Relaxed surfaces of GeTe3 (P4/mmm)

Miller indices refer to the conventional cell with roughly a = 4.3 Å, c = 6.1 Å. A slab's termination, or an adsorbate's site, needn't be the most stable one. Unless it was free, the lattice is the bulk crystal's, which may come from another functional.

A (103) slab (7 Ge and 21 Te atoms), relaxed in r2SCAN+rVV10 with the first 12 atoms held:
28
Lattice="4.3604 0 0 0 14.4751 0 0 0 28.2616" pbc="T T F"
Te 2.18 4.624 11.797
Te 0 11.861 11.797
Ge 0 2.653 12.731
Te 2.18 9.891 12.731
Te 2.18 0.683 13.664
Te 0 7.921 13.664
Te 2.18 5.95 14.598
Ge 0 13.188 14.598
Te 0 3.98 15.531
Te 2.18 11.218 15.531
Te 2.18 2.01 16.464
Ge 0 9.247 16.464
Ge 0 0.622 7.229
Te 2.18 2.383 7.335
Te 2.18 12.449 8.317
Ge 0 10.768 9.232
Te 0 1.392 9.814
Te 2.18 8.417 10.002
Te 2.18 14.001 10.792
Ge 0 6.794 11.031
Te 2.18 7.363 17.162
Te 0 14.249 17.366
Ge 0 5.301 18.356
Te 2.18 12.556 18.588
Te 2.18 3.53 19.001
Te 0 10.312 19.112
Te 2.18 8.47 20.362
Te 0 6.474 20.874

A (103) slab (14 Ge and 42 Te atoms), relaxed in r2SCAN+rVV10 with the first 20 atoms held:
56
Lattice="8.7209 0 0 0 14.4751 0 0 0 27.3281" pbc="T T F"
Te 2.18 4.624 11.797
Te 6.541 4.624 11.797
Te 0 11.861 11.797
Te 4.36 11.861 11.797
Ge 0 2.653 12.731
Ge 4.36 2.653 12.731
Te 2.18 9.891 12.731
Te 6.541 9.891 12.731
Te 2.18 0.683 13.664
Te 6.541 0.683 13.664
Te 0 7.921 13.664
Te 4.36 7.921 13.664
Te 2.18 5.95 14.598
Te 6.541 5.95 14.598
Ge 0 13.188 14.598
Ge 4.36 13.188 14.598
Te 0 3.98 15.531
Te 4.36 3.98 15.531
Te 2.18 11.218 15.531
Te 6.541 11.218 15.531
Te 7.202 10.799 6.992
Te 3.445 8.656 7.195
Ge 7.812 13.378 7.773
Te 0.138 5.313 8.217
Te 4.514 5.414 8.197
Te 1.652 12.536 8.195
Ge 5.077 10.271 8.642
Te 2.139 3.334 8.938
Te 6.398 3.438 9.011
Ge 0.214 10.465 9.161
Te 2.306 8.416 9.738
Te 6.569 8.302 9.927
Te 0.065 1.484 10.054
Te 4.396 1.513 10.092
Te 6.74 13.543 10.396
Ge 0.223 6.529 10.623
Ge 4.52 6.602 10.752
Te 2.245 13.821 11.007
Te 6.606 2.02 16.321
Ge 0.16 9.24 16.576
Ge 4.584 9.312 16.705
Te 2.379 2.298 16.932
Te 0.036 14.328 17.236
Te 4.426 14.357 17.274
Te 2.208 7.539 17.401
Te 6.667 7.425 17.591
Ge 4.575 5.377 18.167
Te 2.037 12.404 18.318
Te 6.499 12.507 18.391
Ge 0.716 5.57 18.686
Te 6.012 3.305 19.133
Te 0.153 10.427 19.131
Te 4.498 10.529 19.111
Ge 3.452 2.464 19.555
Te 7.805 7.186 20.133
Te 2.841 5.042 20.336

A (201) slab (14 Ge and 42 Te atoms), relaxed in r2SCAN+rVV10 with the first 20 atoms held:
56
Lattice="8.7209 0 0 0 13.1394 0 0 0 28.6566" pbc="T T F"
Ge 0 4.399 12.272
Ge 4.36 4.399 12.272
Te 2.18 10.969 12.272
Te 6.541 10.969 12.272
Te 2.18 0.753 13.3
Te 6.541 0.753 13.3
Te 0 7.322 13.3
Te 4.36 7.322 13.3
Te 2.18 3.676 14.328
Te 6.541 3.676 14.328
Ge 0 10.245 14.328
Ge 4.36 10.245 14.328
Te 0 0.029 15.357
Te 4.36 0.029 15.357
Te 2.18 6.599 15.357
Te 6.541 6.599 15.357
Ge 0 2.952 16.385
Ge 4.36 2.952 16.385
Te 2.18 9.522 16.385
Te 6.541 9.522 16.385
Te 2.219 6.843 6.751
Te 0.031 3.286 7.25
Ge 4.084 5.633 8.32
Te 2.158 12.405 8.33
Te 6.575 12.562 8.312
Ge 0.309 5.773 8.405
Te 4.239 8.256 8.742
Te 2.269 2.059 8.985
Te 6.584 2.389 8.961
Te 8.585 9.11 9.112
Ge 8.657 11.757 10.025
Ge 4.472 11.984 10.061
Te 2.204 4.965 10.347
Te 6.53 5.03 10.453
Te 6.437 8.335 10.82
Te 4.382 1.512 11.056
Te 8.675 1.563 11.384
Te 2.123 8.151 11.368
Te 4.315 5.788 17.273
Te 6.483 12.34 17.288
Te 0.022 5.839 17.601
Te 2.077 12.156 17.836
Te 2.17 2.321 18.204
Te 6.565 2.386 18.31
Ge 0.111 8.507 18.595
Ge 4.296 8.733 18.632
Te 4.224 11.381 19.544
Te 2.224 4.962 19.696
Te 6.63 5.292 19.672
Te 8.6 12.234 19.914
Ge 4.67 1.578 20.252
Ge 8.444 1.718 20.337
Te 2.215 7.928 20.344
Te 6.518 8.085 20.327
Te 4.391 4.065 21.407
Te 6.58 0.508 21.905

A (211) slab (7 Ge and 21 Te atoms), relaxed in r2SCAN+rVV10 with the first 12 atoms held:
28
Lattice="7.5776 0 0 -2.5594 8.3596 0 0 0 26.3508" pbc="T T F"
Te 2.534 0.753 10.85
Te 1.255 4.933 10.85
Te 3.789 3.412 11.78
Ge 2.509 7.591 11.78
Te 6.323 1.89 12.71
Te 5.043 6.07 12.71
Te 1.28 0.369 13.64
Ge 0 4.549 13.64
Te 2.534 3.028 14.571
Te 1.255 7.207 14.571
Ge 5.069 1.506 15.501
Te 3.789 5.686 15.501
Te 0.12 6.584 7.282
Te 1.279 2.662 7.353
Te 3.799 1.215 7.761
Ge 2.258 5.073 8.252
Te 5.138 3.583 8.907
Te 3.706 8.061 9.106
Ge -0.137 2.128 9.822
Te -1.257 6.503 9.753
Te -0.01 0.094 16.441
Te -1.155 4.024 16.353
Ge -0.263 7.07 17.407
Te 1.467 2.675 17.79
Te 3.775 0.994 18.118
Te 2.771 5.2 18.251
Ge 5.303 4.16 18.936
Te -1.29 6.446 19.78

A (113) slab (7 Ge and 21 Te atoms), relaxed in r2SCAN+rVV10 with the first 12 atoms held:
28
Lattice="6.1666 0 0 3.0833 11.1341 0 0 0 27.1315" pbc="T T F"
Te 3.083 10.297 11.42
Te 6.167 10.297 11.42
Te 3.083 3.45 12.279
Ge 6.167 3.45 12.279
Te 3.083 7.736 13.137
Te 6.167 7.736 13.137
Ge 3.083 0.888 13.995
Te 6.167 0.888 13.995
Te 3.083 5.174 14.853
Te 6.167 5.174 14.853
Ge 3.083 9.461 15.711
Te 6.167 9.461 15.711
Te 6.167 10.993 7.372
Ge 3.083 10.905 7.518
Te 3.083 8.523 8.831
Ge 6.167 8.815 9.002
Te 6.167 1.631 9.622
Te 3.083 1.863 9.658
Te 6.167 5.811 10.698
Ge 3.083 6.028 10.868
Te 3.083 2.468 16.366
Te 6.167 2.705 16.815
Ge 6.167 7.22 17.339
Te 3.083 6.945 17.366
Te 3.083 11.113 18.112
Te 3.083 0.228 18.524
Te 6.167 8.722 19.708
Te 3.083 8.635 19.849

A (111) slab (6 Ge and 18 Te atoms), relaxed in r2SCAN+rVV10 with the first 8 atoms held:
24
Lattice="6.1666 0 0 3.0833 6.922 0 0 0 29.4428" pbc="T T F"
Te 3.083 0.028 12.651
Te 6.167 0.028 12.651
Te 3.083 2.802 14.031
Ge 6.167 2.802 14.031
Te 3.083 5.576 15.412
Te 6.167 5.576 15.412
Ge 3.083 1.428 16.792
Te 6.167 1.428 16.792
Te 3.083 2.628 7.08
Te 6.167 2.881 7.231
Te 3.083 5.329 8.472
Ge 6.167 5.2 8.66
Te 6.167 1.135 9.817
Te 3.083 1.44 9.904
Ge 3.083 4.08 11.071
Te 6.167 4.144 11.253
Te 6.167 4.115 18.041
Te 3.083 4.171 18.157
Te 3.083 0.054 19.62
Ge 3.083 6.641 19.686
Te 6.167 2.857 21.058
Te 3.083 2.656 21.292
Ge 6.167 5.455 21.947
Te 3.083 5.497 22.166

A (114) slab (8 Ge and 24 Te atoms), relaxed in r2SCAN+rVV10 with the first 12 atoms held:
32
Lattice="6.1666 0 0 0 13.8027 0 0 0 25.3351" pbc="T T F"
Te 0 5.538 11.283
Ge 3.083 5.538 11.283
Te 0 12.439 11.283
Te 3.083 12.439 11.283
Ge 0 2.783 12.668
Te 3.083 2.783 12.668
Te 0 9.684 12.668
Te 3.083 9.684 12.668
Te 0 0.028 14.052
Ge 3.083 0.028 14.052
Te 0 6.929 14.052
Te 3.083 6.929 14.052
Te 3.083 13.577 7.262
Ge 0 13.517 7.439
Te 0 4.037 8.378
Te 0 11.009 8.513
Ge 3.083 11.301 8.646
Te 3.083 4.251 8.75
Te 0 1.328 9.752
Te 3.083 7.915 9.837
Te 3.083 1.543 9.986
Ge 0 8.23 10.201
Te 0 3.959 15.225
Te 3.083 10.996 15.378
Ge 0 10.996 15.595
Te 3.083 4.013 15.73
Ge 3.083 8.436 16.477
Te 3.083 1.227 16.71
Te 0 8.57 16.82
Te 0 1.314 17.168
Te 0 12.369 18.045
Te 3.083 12.118 18.238

A (210) slab (14 Ge and 42 Te atoms), relaxed in r2SCAN+rVV10 with the first 20 atoms held:
56
Lattice="9.7502 0 0 0 12.3947 0 0 0 27.9103" pbc="T T F"
Te 4.875 0 12.005
Te 4.875 3.099 12.005
Te 4.875 6.197 12.005
Te 4.875 9.296 12.005
Ge 7.8 0 12.98
Te 7.8 3.099 12.98
Ge 7.8 6.197 12.98
Te 7.8 9.296 12.98
Te 0.975 0 13.955
Te 0.975 3.099 13.955
Te 0.975 6.197 13.955
Te 0.975 9.296 13.955
Ge 3.9 0 14.93
Te 3.9 3.099 14.93
Ge 3.9 6.197 14.93
Te 3.9 9.296 14.93
Te 6.825 0 15.905
Te 6.825 3.099 15.905
Te 6.825 6.197 15.905
Te 6.825 9.296 15.905
Te 0.151 9.875 7.101
Ge 0.183 0.125 7.517
Te 2.873 9.461 7.824
Te 2.766 3.22 8.033
Te 2.827 0.134 8.268
Te 2.784 6.249 8.329
Te 5.626 3.405 8.92
Te 5.776 9.681 9.041
Ge 5.4 6.193 9.223
Ge 5.748 12.341 9.371
Te 8.584 3.274 9.661
Te 8.781 0.146 10.144
Te 8.857 9.37 10.066
Te 8.79 6.171 10.268
Te 1.883 3.217 11.041
Ge 1.782 6.118 10.992
Te 1.86 9.45 10.998
Ge 1.867 12.376 11.096
Ge 0.083 6.179 16.815
Te 0.09 3.252 16.912
Te 0.067 9.414 16.869
Ge 0.168 12.315 16.919
Te 2.91 12.368 17.642
Te 2.843 3.173 17.844
Te 2.919 6.344 17.766
Te 3.116 9.471 18.249
Ge 5.953 6.144 18.539
Ge 6.3 12.391 18.688
Te 5.924 3.483 18.869
Te 6.075 9.602 18.99
Te 8.917 0.052 19.581
Te 8.873 6.331 19.642
Te 8.934 9.417 19.878
Te 8.828 3.264 20.086
Ge 1.767 6.322 20.393
Te 1.799 3.677 20.809

A (102) slab (6 Ge and 18 Te atoms), relaxed in r2SCAN+rVV10 with the first 8 atoms held:
24
Lattice="4.3604 0 0 0 10.6986 0 0 0 28.1522" pbc="T T F"
Te 2.18 1.813 12.182
Te 2.18 7.162 12.182
Ge 0 0.036 13.445
Te 0 5.385 13.445
Te 2.18 3.608 14.708
Te 2.18 8.957 14.708
Te 0 1.831 15.97
Ge 0 7.18 15.97
Te 2.18 4.116 7
Te 2.18 9.14 7.306
Te 0 2.29 8.092
Ge 0 7.656 8.4
Te 2.18 0.478 9.322
Te 2.18 5.414 9.631
Ge 0 3.754 10.698
Te 0 8.969 10.857
Te 2.18 0.019 17.097
Te 2.18 5.243 17.246
Ge 0 3.835 18.615
Te 0 8.795 18.66
Te 2.18 1.514 19.851
Te 2.18 7.18 20.085
Ge 0 10.644 20.726
Te 0 5.246 20.914

A (001) slab (3 Ge and 9 Te atoms), relaxed in r2SCAN+rVV10 with the first 4 atoms held:
12
Lattice="4.3604 0 0 0 4.3604 0 0 0 29.7534" pbc="T T F"
Ge 0 0 13.327
Te 2.18 2.18 13.327
Te 0 0 16.426
Te 2.18 2.18 16.426
Te 2.18 2.18 7.237
Ge 0 0 7.395
Te 0 0 10.176
Te 2.18 2.18 10.249
Te 2.18 2.18 19.492
Ge 0 0 19.596
Te 0 0 22.361
Te 2.18 2.18 22.64
